Relaxed structures from a DFT study of the Li vacancy on Al/Li-terminated L12 Al3Li(111)

They can include metastable forms and reference structures, such as a clean host or a free molecule. Learned potentials proposed many of the starting structures, and made any amorphous part.

A slab (Al45Li14), relaxed in r2SCAN with the first 24 atoms held:
59
Lattice="8.4873 -4.9002 0 8.4873 4.9002 0 0 0 24" pbc="T T F"
Li 5.658 -3.267 6.5
Al 8.487 -3.267 6.5
Al 1.415 -0.817 6.5
Al 4.244 -0.817 6.5
Al 7.073 -0.817 6.5
Al 9.902 -0.817 6.5
Al 12.731 -0.817 6.5
Li 2.829 1.633 6.5
Al 5.658 1.633 6.5
Li 8.487 1.633 6.5
Al 11.316 1.633 6.5
Al 7.073 4.083 6.5
Al 4.244 -2.45 8.81
Al 7.073 -2.45 8.81
Al 9.902 -2.45 8.81
Li 0 0 8.81
Al 2.829 0 8.81
Li 5.658 0 8.81
Al 8.487 0 8.81
Li 11.316 0 8.81
Al 14.146 0 8.81
Al 4.244 2.45 8.81
Al 7.073 2.45 8.81
Al 9.902 2.45 8.81
Al 7.091 -4.081 11.114
Al 5.661 -1.62 11.128
Li 8.497 -1.626 11.112
Al 11.312 -1.633 11.136
Li 14.144 -1.625 11.109
Al 1.414 0.809 11.105
Al 4.251 0.817 11.117
Al 7.071 0.811 11.118
Al 9.908 0.806 11.119
Al 12.733 0.813 11.121
Li 11.327 3.248 11.101
Al 8.502 3.27 11.112
Al 8.507 -3.267 13.383
Al 4.238 -0.848 13.421
Al 7.098 -0.826 13.42
Al 12.743 -0.817 13.449
Li 2.848 1.624 13.401
Al 5.669 1.647 13.401
Li 8.52 1.593 13.395
Li 14.132 1.617 13.383
Al 7.08 4.064 13.387
Al 9.926 4.066 13.383
Al 9.912 -0.84 13.506
Al 11.305 1.589 13.457
Al 8.515 -4.86 15.665
Al 7.102 -2.459 15.725
Al 9.895 -2.489 15.693
Al 5.668 -0.027 15.692
Al 14.212 -0.032 15.687
Al 7.115 2.418 15.692
Al 12.704 2.423 15.69
Al 4.296 2.463 15.704
Al 9.902 2.565 15.657
Li 8.526 -0.016 16.003
Li 2.861 0.037 16.171

A slab (Al45Li14), relaxed in r2SCAN with the first 24 atoms held:
59
Lattice="8.4873 -4.9002 0 8.4873 4.9002 0 0 0 24" pbc="T T F"
Li 5.658 -3.267 6.5
Al 8.487 -3.267 6.5
Al 1.415 -0.817 6.5
Al 4.244 -0.817 6.5
Al 7.073 -0.817 6.5
Al 9.902 -0.817 6.5
Al 12.731 -0.817 6.5
Li 2.829 1.633 6.5
Al 5.658 1.633 6.5
Li 8.487 1.633 6.5
Al 11.316 1.633 6.5
Al 7.073 4.083 6.5
Al 4.244 -2.45 8.81
Al 7.073 -2.45 8.81
Al 9.902 -2.45 8.81
Li 0 0 8.81
Al 2.829 0 8.81
Li 5.658 0 8.81
Al 8.487 0 8.81
Li 11.316 0 8.81
Al 14.146 0 8.81
Al 4.244 2.45 8.81
Al 7.073 2.45 8.81
Al 9.902 2.45 8.81
Al 7.075 -4.078 11.119
Al 9.887 -4.086 11.114
Li 2.831 -1.633 11.105
Al 5.661 -1.62 11.127
Li 8.473 -1.631 11.102
Al 11.296 -1.619 11.119
Li 14.149 -1.63 11.097
Al 4.247 0.809 11.102
Al 7.066 0.813 11.124
Al 9.903 0.812 11.118
Al 12.721 0.816 11.131
Al 8.496 3.283 11.136
Li 5.678 -3.261 13.436
Al 8.526 -3.245 13.4
Al 4.228 -0.857 13.407
Al 1.44 -0.826 13.445
Al 7.084 -0.81 13.449
Al 9.861 -0.845 13.428
Al 12.738 -0.829 13.417
Al 15.541 -0.787 13.415
Li 2.853 1.607 13.373
Li 8.485 1.632 13.405
Al 11.291 1.635 13.43
Al 5.656 1.672 13.366
Al 5.623 0.005 15.626
Al 8.455 -4.786 15.684
Al 10.005 -2.48 15.671
Al 11.227 -0.022 15.705
Al 14.078 -0.009 15.718
Al 4.273 2.441 15.67
Al 12.672 2.399 15.734
Al 7.051 2.493 15.695
Al 9.869 2.474 15.711
Li 8.419 -0.044 16.008
Li 2.86 -0.036 16.11

A slab (Al45Li14), relaxed in r2SCAN with the first 24 atoms held:
59
Lattice="8.4873 -4.9002 0 8.4873 4.9002 0 0 0 24" pbc="T T F"
Li 5.658 -3.267 6.5
Al 8.487 -3.267 6.5
Al 1.415 -0.817 6.5
Al 4.244 -0.817 6.5
Al 7.073 -0.817 6.5
Al 9.902 -0.817 6.5
Al 12.731 -0.817 6.5
Li 2.829 1.633 6.5
Al 5.658 1.633 6.5
Li 8.487 1.633 6.5
Al 11.316 1.633 6.5
Al 7.073 4.083 6.5
Al 4.244 -2.45 8.81
Al 7.073 -2.45 8.81
Al 9.902 -2.45 8.81
Li 0 0 8.81
Al 2.829 0 8.81
Li 5.658 0 8.81
Al 8.487 0 8.81
Li 11.316 0 8.81
Al 14.146 0 8.81
Al 4.244 2.45 8.81
Al 7.073 2.45 8.81
Al 9.902 2.45 8.81
Al 7.082 -4.086 11.104
Li 2.841 -1.624 11.107
Al 5.658 -1.618 11.129
Li 8.476 -1.624 11.108
Al 11.299 -1.626 11.128
Al 1.414 0.815 11.118
Al 4.244 0.815 11.121
Al 7.073 0.815 11.121
Al 9.904 0.815 11.118
Al 12.722 0.814 11.104
Li 5.659 3.243 11.104
Al 8.505 3.275 11.127
Li 5.659 -3.244 13.33
Al 8.509 -3.255 13.384
Al 1.438 -0.825 13.422
Al 9.879 -0.824 13.423
Al 12.747 -0.815 13.367
Al 15.546 -0.815 13.368
Li 2.858 1.616 13.428
Li 8.459 1.617 13.428
Al 11.296 1.645 13.384
Al 4.242 -0.814 13.463
Al 7.075 -0.814 13.462
Al 5.658 1.609 13.492
Al 14.146 0.123 15.646
Al 8.517 -4.797 15.686
Al 7.108 -2.444 15.673
Al 9.937 -2.365 15.74
Al 12.749 -2.258 15.682
Al 11.289 0.104 15.685
Al 9.869 2.536 15.74
Al 12.697 2.457 15.674
Al 7.055 2.642 15.682
Li 2.897 0.061 15.999
Li 8.421 0.06 15.996

A slab (Al45Li14), relaxed in r2SCAN with the first 24 atoms held:
59
Lattice="8.4873 -4.9002 0 8.4873 4.9002 0 0 0 24" pbc="T T F"
Li 5.658 -3.267 6.5
Al 8.487 -3.267 6.5
Al 1.415 -0.817 6.5
Al 4.244 -0.817 6.5
Al 7.073 -0.817 6.5
Al 9.902 -0.817 6.5
Al 12.731 -0.817 6.5
Li 2.829 1.633 6.5
Al 5.658 1.633 6.5
Li 8.487 1.633 6.5
Al 11.316 1.633 6.5
Al 7.073 4.083 6.5
Al 4.244 -2.45 8.81
Al 7.073 -2.45 8.81
Al 9.902 -2.45 8.81
Li 0 0 8.81
Al 2.829 0 8.81
Li 5.658 0 8.81
Al 8.487 0 8.81
Li 11.316 0 8.81
Al 14.146 0 8.81
Al 4.244 2.45 8.81
Al 7.073 2.45 8.81
Al 9.902 2.45 8.81
Al 5.643 -1.619 11.119
Li 8.482 -1.634 11.096
Al 11.31 -1.631 11.131
Al 1.413 0.812 11.134
Al 4.241 0.822 11.116
Al 7.061 0.821 11.108
Al 9.906 0.801 11.118
Al 12.719 0.8 11.126
Al 15.572 0.803 11.124
Li 5.659 3.268 11.092
Al 8.508 3.271 11.137
Li 11.318 3.257 11.094
Li 5.661 -3.263 13.366
Al 8.506 -3.256 13.408
Al 7.101 -0.852 13.38
Al 9.901 -0.859 13.424
Al 4.224 -0.806 13.395
Al 12.765 -0.821 13.408
Al 5.679 1.648 13.389
Li 8.49 1.602 13.422
Al 11.313 1.638 13.408
Al 7.065 4.068 13.431
Al 9.944 4.057 13.441
Li 2.853 1.634 13.533
Al 5.722 -0.025 15.604
Al 8.525 -4.868 15.712
Al 7.074 -2.478 15.662
Al 4.213 -2.422 15.684
Al 11.333 -0.052 15.683
Al 14.134 -0.015 15.706
Al 7.019 2.471 15.724
Al 9.893 2.469 15.714
Al 9.788 -2.429 15.771
Li 2.843 0.036 16.091
Li 8.493 0.016 16.117

A slab (Al45Li14), relaxed in r2SCAN with the first 24 atoms held:
59
Lattice="8.4873 -4.9002 0 8.4873 4.9002 0 0 0 24" pbc="T T F"
Li 5.658 -3.267 6.5
Al 8.487 -3.267 6.5
Al 1.415 -0.817 6.5
Al 4.244 -0.817 6.5
Al 7.073 -0.817 6.5
Al 9.902 -0.817 6.5
Al 12.731 -0.817 6.5
Li 2.829 1.633 6.5
Al 5.658 1.633 6.5
Li 8.487 1.633 6.5
Al 11.316 1.633 6.5
Al 7.073 4.083 6.5
Al 4.244 -2.45 8.81
Al 7.073 -2.45 8.81
Al 9.902 -2.45 8.81
Li 0 0 8.81
Al 2.829 0 8.81
Li 5.658 0 8.81
Al 8.487 0 8.81
Li 11.316 0 8.81
Al 14.146 0 8.81
Al 4.244 2.45 8.81
Al 7.073 2.45 8.81
Al 9.902 2.45 8.81
Al 7.098 -4.08 11.111
Al 5.66 -1.619 11.129
Li 8.484 -1.64 11.097
Al 11.303 -1.633 11.123
Al 1.418 0.816 11.13
Al 4.253 0.811 11.134
Al 7.068 0.803 11.13
Al 9.905 0.798 11.125
Al 12.721 0.804 11.11
Li 5.661 3.263 11.094
Al 8.512 3.278 11.123
Li 11.321 3.26 11.101
Li 14.128 1.618 13.343
Al 8.478 -3.259 13.421
Al 12.735 -0.864 13.38
Al 1.443 -0.806 13.442
Al 4.224 -0.836 13.446
Al 9.879 -0.834 13.437
Al 5.659 1.641 13.415
Li 8.493 1.623 13.396
Al 11.296 1.648 13.39
Al 7.045 4.062 13.371
Li 11.312 -3.266 13.513
Al 7.09 -0.85 13.458
Al 6.939 -2.572 15.685
Al 5.647 -0.078 15.736
Al 11.307 -0.062 15.657
Al 14.065 -0.06 15.669
Al 16.861 -0.004 15.65
Al 7.058 2.413 15.673
Al 12.642 2.39 15.695
Al 9.854 2.466 15.711
Al 4.335 2.423 15.777
Li 8.489 -0.093 16.011
Li 2.809 0.003 16.086

A slab (Al45Li14), relaxed in r2SCAN with the first 24 atoms held:
59
Lattice="8.4873 -4.9002 0 8.4873 4.9002 0 0 0 24" pbc="T T F"
Li 5.658 -3.267 6.5
Al 8.487 -3.267 6.5
Al 1.415 -0.817 6.5
Al 4.244 -0.817 6.5
Al 7.073 -0.817 6.5
Al 9.902 -0.817 6.5
Al 12.731 -0.817 6.5
Li 2.829 1.633 6.5
Al 5.658 1.633 6.5
Li 8.487 1.633 6.5
Al 11.316 1.633 6.5
Al 7.073 4.083 6.5
Al 4.244 -2.45 8.81
Al 7.073 -2.45 8.81
Al 9.902 -2.45 8.81
Li 0 0 8.81
Al 2.829 0 8.81
Li 5.658 0 8.81
Al 8.487 0 8.81
Li 11.316 0 8.81
Al 14.146 0 8.81
Al 4.244 2.45 8.81
Al 7.073 2.45 8.81
Al 9.902 2.45 8.81
Al 7.08 -4.081 11.116
Al 9.893 -4.081 11.118
Li 2.832 -1.628 11.102
Al 5.658 -1.612 11.135
Li 8.485 -1.628 11.102
Al 11.313 -1.621 11.128
Li 14.146 -1.629 11.096
Al 4.253 0.821 11.122
Al 7.064 0.821 11.122
Al 9.911 0.819 11.118
Al 12.724 0.819 11.116
Al 8.492 3.279 11.128
Al 8.472 -3.26 13.399
Al 4.229 -0.829 13.431
Al 7.087 -0.829 13.431
Al 9.874 -0.837 13.429
Al 12.732 -0.846 13.407
Li 2.819 1.611 13.428
Li 8.498 1.611 13.428
Al 11.332 1.64 13.399
Li 14.146 1.601 13.437
Al 5.659 1.662 13.403
Al 7.073 4.054 13.406
Al 9.931 4.063 13.429
Al 8.451 -4.874 15.665
Al 4.263 -2.414 15.708
Al 7.054 -2.414 15.707
Al 9.865 -2.419 15.713
Al 12.757 -2.359 15.714
Al 11.353 0.025 15.666
Al 5.658 0.073 15.683
Al 7.049 2.543 15.715
Al 9.94 2.481 15.714
Li 2.826 0.034 16.05
Li 8.491 0.034 16.049
